Relaxed structures from a DFT study of cyclo[CH2CH2CH2CH2CH2] adsorbed on Si-terminated NiSi2(111)

They can include metastable forms and reference structures, such as a clean host or a free molecule. Learned potentials proposed many of the starting structures, and made any amorphous part.

A slab (C5H10Ni36Si72), relaxed in rev-vdW-DF2 with the first 54 atoms held:
123
Lattice="11.5344 0 0 -5.7672 9.9891 0 0 0 30" pbc="T T F"
Si 0 2.22 6
Si 3.845 2.22 6
Si 7.69 2.22 6
Si -1.922 5.55 6
Si 1.922 5.55 6
Si 5.767 5.55 6
Si -3.845 8.879 6
Si 0 8.879 6
Si 3.845 8.879 6
Ni 1.922 1.11 6.785
Ni 5.767 1.11 6.785
Ni 9.612 1.11 6.785
Ni 0 4.44 6.785
Ni 3.845 4.44 6.785
Ni 7.69 4.44 6.785
Ni -1.922 7.769 6.785
Ni 1.922 7.769 6.785
Ni 5.767 7.769 6.785
Si 0 0 7.57
Si 3.845 0 7.57
Si 7.69 0 7.57
Si -1.922 3.33 7.57
Si 1.922 3.33 7.57
Si 5.767 3.33 7.57
Si -3.845 6.659 7.57
Si 0 6.659 7.57
Si 3.845 6.659 7.57
Si 1.922 1.11 9.139
Si 5.767 1.11 9.139
Si 9.612 1.11 9.139
Si 0 4.44 9.139
Si 3.845 4.44 9.139
Si 7.69 4.44 9.139
Si -1.922 7.769 9.139
Si 1.922 7.769 9.139
Si 5.767 7.769 9.139
Ni 0 0 9.924
Ni 3.845 0 9.924
Ni 7.69 0 9.924
Ni -1.922 3.33 9.924
Ni 1.922 3.33 9.924
Ni 5.767 3.33 9.924
Ni -3.845 6.659 9.924
Ni 0 6.659 9.924
Ni 3.845 6.659 9.924
Si 0 2.22 10.709
Si 3.845 2.22 10.709
Si 7.69 2.22 10.709
Si -1.922 5.55 10.709
Si 1.922 5.55 10.709
Si 5.767 5.55 10.709
Si -3.845 8.879 10.709
Si 0 8.879 10.709
Si 3.845 8.879 10.709
Si -1.889 3.311 12.271
Si 1.957 3.31 12.271
Si 5.801 3.31 12.271
Si -3.811 6.64 12.272
Si 0.033 6.64 12.271
Si 3.878 6.639 12.272
Si -5.733 9.97 12.272
Si -1.888 9.97 12.271
Si 1.956 9.97 12.271
Ni 0.037 2.2 13.064
Ni 3.882 2.198 13.065
Ni 7.726 2.199 13.065
Ni -1.886 5.529 13.067
Ni 1.958 5.528 13.065
Ni 5.804 5.527 13.063
Ni -3.807 8.859 13.063
Ni 0.036 8.858 13.065
Ni 3.881 8.858 13.062
Si 5.806 7.747 13.846
Si 1.962 1.088 13.851
Si 5.806 1.087 13.853
Si 9.651 1.088 13.851
Si 0.039 4.417 13.853
Si 3.884 4.417 13.851
Si 7.728 4.417 13.853
Si -1.883 7.747 13.853
Si 1.961 7.747 13.851
Si 0.055 2.19 15.443
Si 3.9 2.188 15.445
Si 7.743 2.189 15.444
Si -1.868 5.518 15.447
Si 1.975 5.517 15.443
Si 5.823 5.517 15.442
Si -3.789 8.848 15.441
Si 0.053 8.849 15.444
Si 3.897 8.849 15.44
Ni 5.82 7.739 16.148
Ni 1.978 1.079 16.158
Ni 5.821 1.079 16.161
Ni 9.666 1.079 16.157
Ni 0.054 4.408 16.161
Ni 3.899 4.407 16.159
Ni 7.744 4.407 16.16
Ni -1.868 7.739 16.16
Ni 1.976 7.738 16.157
Si -1.868 3.297 16.887
Si 1.977 3.298 16.887
Si 5.821 3.299 16.887
Si -3.791 6.629 16.884
Si 0.055 6.629 16.887
Si 3.898 6.627 16.873
Si -5.712 9.959 16.873
Si -1.869 9.958 16.887
Si 1.976 9.958 16.885
H 3.943 8.815 19.014
H 5.691 6.5 19.378
H -4.672 8.49 19.392
H 11.307 0.387 20.064
H 3.409 6.666 20.106
C 3.988 8.801 20.12
C 5.586 6.992 20.36
C 6.361 8.339 20.364
H 3.089 9.319 20.488
C 4.107 7.353 20.611
C 5.3 9.438 20.591
H 5.971 6.283 21.108
H -4.385 8.366 21.13
H 3.881 7.312 21.69
H 5.224 9.681 21.665

A slab (C5H10Ni36Si72), relaxed in rev-vdW-DF2 with the first 54 atoms held:
123
Lattice="11.5344 0 0 -5.7672 9.9891 0 0 0 30" pbc="T T F"
Si 0 2.22 6
Si 3.845 2.22 6
Si 7.69 2.22 6
Si -1.922 5.55 6
Si 1.922 5.55 6
Si 5.767 5.55 6
Si -3.845 8.879 6
Si 0 8.879 6
Si 3.845 8.879 6
Ni 1.922 1.11 6.785
Ni 5.767 1.11 6.785
Ni 9.612 1.11 6.785
Ni 0 4.44 6.785
Ni 3.845 4.44 6.785
Ni 7.69 4.44 6.785
Ni -1.922 7.769 6.785
Ni 1.922 7.769 6.785
Ni 5.767 7.769 6.785
Si 0 0 7.57
Si 3.845 0 7.57
Si 7.69 0 7.57
Si -1.922 3.33 7.57
Si 1.922 3.33 7.57
Si 5.767 3.33 7.57
Si -3.845 6.659 7.57
Si 0 6.659 7.57
Si 3.845 6.659 7.57
Si 1.922 1.11 9.139
Si 5.767 1.11 9.139
Si 9.612 1.11 9.139
Si 0 4.44 9.139
Si 3.845 4.44 9.139
Si 7.69 4.44 9.139
Si -1.922 7.769 9.139
Si 1.922 7.769 9.139
Si 5.767 7.769 9.139
Ni 0 0 9.924
Ni 3.845 0 9.924
Ni 7.69 0 9.924
Ni -1.922 3.33 9.924
Ni 1.922 3.33 9.924
Ni 5.767 3.33 9.924
Ni -3.845 6.659 9.924
Ni 0 6.659 9.924
Ni 3.845 6.659 9.924
Si 0 2.22 10.709
Si 3.845 2.22 10.709
Si 7.69 2.22 10.709
Si -1.922 5.55 10.709
Si 1.922 5.55 10.709
Si 5.767 5.55 10.709
Si -3.845 8.879 10.709
Si 0 8.879 10.709
Si 3.845 8.879 10.709
Si -1.889 3.309 12.271
Si 1.956 3.309 12.271
Si 5.801 3.31 12.272
Si -3.811 6.639 12.271
Si 0.034 6.639 12.272
Si 3.879 6.639 12.271
Si -5.734 9.969 12.271
Si -1.889 9.97 12.272
Si 1.957 9.969 12.271
Ni 0.036 2.198 13.066
Ni 3.881 2.199 13.065
Ni 7.726 2.198 13.066
Ni -1.886 5.526 13.062
Ni 1.96 5.527 13.064
Ni 5.804 5.528 13.066
Ni -3.81 8.858 13.062
Ni 0.037 8.858 13.062
Ni 3.881 8.858 13.065
Si -1.884 7.746 13.844
Si 1.961 1.087 13.852
Si 5.806 1.087 13.852
Si 9.651 1.087 13.854
Si 0.039 4.416 13.851
Si 3.884 4.417 13.853
Si 7.729 4.416 13.852
Si 1.962 7.746 13.851
Si 5.806 7.747 13.852
Si 0.054 2.186 15.445
Si 3.899 2.188 15.444
Si 7.745 2.187 15.445
Si -1.868 5.515 15.44
Si 1.979 5.515 15.443
Si 5.822 5.517 15.446
Si -3.792 8.847 15.441
Si 0.057 8.848 15.44
Si 3.9 8.847 15.445
Ni -1.866 7.737 16.145
Ni 1.976 1.077 16.159
Ni 5.823 1.077 16.159
Ni 9.667 1.077 16.162
Ni 0.055 4.405 16.158
Ni 3.9 4.407 16.161
Ni 7.745 4.406 16.16
Ni 1.978 7.736 16.157
Ni 5.822 7.737 16.16
Si -1.867 3.298 16.888
Si 1.977 3.297 16.887
Si 5.823 3.296 16.887
Si -3.79 6.627 16.88
Si 0.055 6.625 16.87
Si 3.899 6.628 16.887
Si -5.711 9.956 16.888
Si -1.869 9.957 16.875
Si 1.977 9.956 16.887
H -0.079 8.737 19.05
H -1.821 6.362 19.323
H -2.981 8.361 19.353
H 4.059 0.247 20.14
H 0.456 6.548 20.054
C -0.141 8.675 20.153
C -1.726 6.84 20.313
C -2.511 8.181 20.336
C -0.25 7.208 20.584
H 0.746 9.187 20.558
C -1.467 9.279 20.63
H -2.11 6.117 21.046
H -3.326 8.177 21.074
H -0.027 7.125 21.66
H -1.412 9.473 21.714

A slab (C5H10Ni36Si72), relaxed in rev-vdW-DF2 with the first 54 atoms held:
123
Lattice="11.5344 0 0 -5.7672 9.9891 0 0 0 30" pbc="T T F"
Si 0 2.22 6
Si 3.845 2.22 6
Si 7.69 2.22 6
Si -1.922 5.55 6
Si 1.922 5.55 6
Si 5.767 5.55 6
Si -3.845 8.879 6
Si 0 8.879 6
Si 3.845 8.879 6
Ni 1.922 1.11 6.785
Ni 5.767 1.11 6.785
Ni 9.612 1.11 6.785
Ni 0 4.44 6.785
Ni 3.845 4.44 6.785
Ni 7.69 4.44 6.785
Ni -1.922 7.769 6.785
Ni 1.922 7.769 6.785
Ni 5.767 7.769 6.785
Si 0 0 7.57
Si 3.845 0 7.57
Si 7.69 0 7.57
Si -1.922 3.33 7.57
Si 1.922 3.33 7.57
Si 5.767 3.33 7.57
Si -3.845 6.659 7.57
Si 0 6.659 7.57
Si 3.845 6.659 7.57
Si 1.922 1.11 9.139
Si 5.767 1.11 9.139
Si 9.612 1.11 9.139
Si 0 4.44 9.139
Si 3.845 4.44 9.139
Si 7.69 4.44 9.139
Si -1.922 7.769 9.139
Si 1.922 7.769 9.139
Si 5.767 7.769 9.139
Ni 0 0 9.924
Ni 3.845 0 9.924
Ni 7.69 0 9.924
Ni -1.922 3.33 9.924
Ni 1.922 3.33 9.924
Ni 5.767 3.33 9.924
Ni -3.845 6.659 9.924
Ni 0 6.659 9.924
Ni 3.845 6.659 9.924
Si 0 2.22 10.709
Si 3.845 2.22 10.709
Si 7.69 2.22 10.709
Si -1.922 5.55 10.709
Si 1.922 5.55 10.709
Si 5.767 5.55 10.709
Si -3.845 8.879 10.709
Si 0 8.879 10.709
Si 3.845 8.879 10.709
Si -1.888 3.31 12.272
Si 1.958 3.31 12.271
Si 5.8 3.31 12.271
Si -3.811 6.641 12.271
Si 0.035 6.641 12.271
Si 3.879 6.64 12.27
Si -5.732 9.968 12.271
Si -1.888 9.97 12.272
Si 1.956 9.968 12.271
Ni 0.039 2.198 13.061
Ni 3.882 2.199 13.068
Ni 7.725 2.197 13.061
Ni -1.885 5.53 13.062
Ni 1.96 5.529 13.065
Ni 5.802 5.529 13.063
Ni -3.808 8.858 13.066
Ni 0.037 8.858 13.067
Ni 3.882 8.857 13.064
Si 9.651 1.087 13.846
Si 0.04 4.417 13.847
Si 7.728 4.417 13.845
Si 1.962 1.087 13.854
Si 5.806 1.087 13.854
Si 3.884 4.417 13.854
Si -1.883 7.747 13.853
Si 1.962 7.747 13.854
Si 5.806 7.747 13.853
Si 0.061 2.184 15.438
Si 3.9 2.189 15.449
Si 7.739 2.184 15.438
Si -1.867 5.523 15.439
Si 1.979 5.518 15.444
Si 5.821 5.518 15.443
Si -3.79 8.847 15.447
Si 0.056 8.847 15.448
Si 3.9 8.846 15.443
Ni 9.668 1.077 16.15
Ni 7.745 4.407 16.148
Ni 1.978 1.077 16.162
Ni 5.823 1.078 16.163
Ni 0.057 4.407 16.151
Ni 3.9 4.408 16.162
Ni -1.867 7.737 16.161
Ni 1.979 7.737 16.161
Ni 5.821 7.737 16.16
Si -1.866 3.296 16.847
Si 1.975 3.299 16.89
Si 5.825 3.3 16.89
Si -3.792 6.625 16.885
Si 0.057 6.625 16.888
Si 3.9 6.628 16.885
Si -5.715 9.959 16.888
Si -1.867 9.956 16.888
Si 1.981 9.959 16.888
H -1.905 5.263 18.976
H 8.307 2.615 19.334
H -0.915 2.535 19.476
H 7.393 4.762 19.873
C -1.992 5.235 20.079
H 0.114 4.575 20.206
C 8.642 2.988 20.318
C -1.342 2.92 20.419
H -1.972 6.278 20.431
C 8.269 4.479 20.477
C -0.868 4.369 20.66
H 8.147 2.359 21.071
H -1.004 2.238 21.212
H 8.026 4.701 21.529
H -0.777 4.566 21.741

A slab (C5H10Ni36Si72), relaxed in rev-vdW-DF2 with the first 54 atoms held:
123
Lattice="11.5344 0 0 -5.7672 9.9891 0 0 0 30" pbc="T T F"
Si 0 2.22 6
Si 3.845 2.22 6
Si 7.69 2.22 6
Si -1.922 5.55 6
Si 1.922 5.55 6
Si 5.767 5.55 6
Si -3.845 8.879 6
Si 0 8.879 6
Si 3.845 8.879 6
Ni 1.922 1.11 6.785
Ni 5.767 1.11 6.785
Ni 9.612 1.11 6.785
Ni 0 4.44 6.785
Ni 3.845 4.44 6.785
Ni 7.69 4.44 6.785
Ni -1.922 7.769 6.785
Ni 1.922 7.769 6.785
Ni 5.767 7.769 6.785
Si 0 0 7.57
Si 3.845 0 7.57
Si 7.69 0 7.57
Si -1.922 3.33 7.57
Si 1.922 3.33 7.57
Si 5.767 3.33 7.57
Si -3.845 6.659 7.57
Si 0 6.659 7.57
Si 3.845 6.659 7.57
Si 1.922 1.11 9.139
Si 5.767 1.11 9.139
Si 9.612 1.11 9.139
Si 0 4.44 9.139
Si 3.845 4.44 9.139
Si 7.69 4.44 9.139
Si -1.922 7.769 9.139
Si 1.922 7.769 9.139
Si 5.767 7.769 9.139
Ni 0 0 9.924
Ni 3.845 0 9.924
Ni 7.69 0 9.924
Ni -1.922 3.33 9.924
Ni 1.922 3.33 9.924
Ni 5.767 3.33 9.924
Ni -3.845 6.659 9.924
Ni 0 6.659 9.924
Ni 3.845 6.659 9.924
Si 0 2.22 10.709
Si 3.845 2.22 10.709
Si 7.69 2.22 10.709
Si -1.922 5.55 10.709
Si 1.922 5.55 10.709
Si 5.767 5.55 10.709
Si -3.845 8.879 10.709
Si 0 8.879 10.709
Si 3.845 8.879 10.709
Si -1.888 3.309 12.271
Si 1.958 3.309 12.271
Si 5.802 3.31 12.272
Si -3.811 6.64 12.271
Si 0.034 6.64 12.272
Si 3.881 6.64 12.271
Si -5.732 9.97 12.27
Si -1.888 9.971 12.271
Si 1.958 9.97 12.271
Ni 0.038 2.198 13.065
Ni 3.882 2.199 13.067
Ni 7.727 2.199 13.066
Ni -1.886 5.528 13.062
Ni 1.962 5.527 13.061
Ni 5.805 5.528 13.067
Ni -3.808 8.859 13.065
Ni 0.037 8.86 13.062
Ni 3.884 8.859 13.063
Si 0.04 4.417 13.847
Si -1.883 7.747 13.849
Si 1.963 7.747 13.844
Si 1.962 1.088 13.854
Si 5.807 1.088 13.853
Si 9.653 1.087 13.852
Si 3.885 4.417 13.853
Si 7.729 4.417 13.853
Si 5.808 7.747 13.853
Si 0.057 2.188 15.444
Si 3.901 2.188 15.448
Si 7.747 2.188 15.446
Si -1.87 5.515 15.439
Si 1.984 5.514 15.438
Si 5.824 5.519 15.448
Si -3.788 8.848 15.445
Si 3.904 8.848 15.441
Si 0.056 8.852 15.439
Ni 1.98 7.737 16.145
Ni 1.979 1.079 16.162
Ni 5.824 1.078 16.161
Ni 9.67 1.078 16.16
Ni 0.057 4.407 16.152
Ni 3.902 4.407 16.162
Ni 7.746 4.408 16.162
Ni -1.866 7.738 16.154
Ni 5.825 7.738 16.161
Si -1.863 3.299 16.887
Si 1.977 3.3 16.89
Si 5.824 3.297 16.887
Si -3.786 6.629 16.889
Si 0.056 6.627 16.852
Si 3.9 6.63 16.886
Si -5.711 9.958 16.885
Si -1.866 9.956 16.89
Si 1.982 9.955 16.881
H 0.225 8.559 19.033
H 1.712 5.94 19.251
H -0.581 5.826 19.567
H 2.565 8.136 19.671
C 0.436 8.529 20.119
C 1.444 6.316 20.255
C 1.773 7.822 20.37
C -0.088 6.192 20.485
H -1.617 7.793 20.481
H 0.415 9.569 20.481
C -0.582 7.616 20.811
H 2.023 5.717 20.973
H -0.337 5.473 21.278
H 2.127 8.059 21.387
H -0.551 7.791 21.9
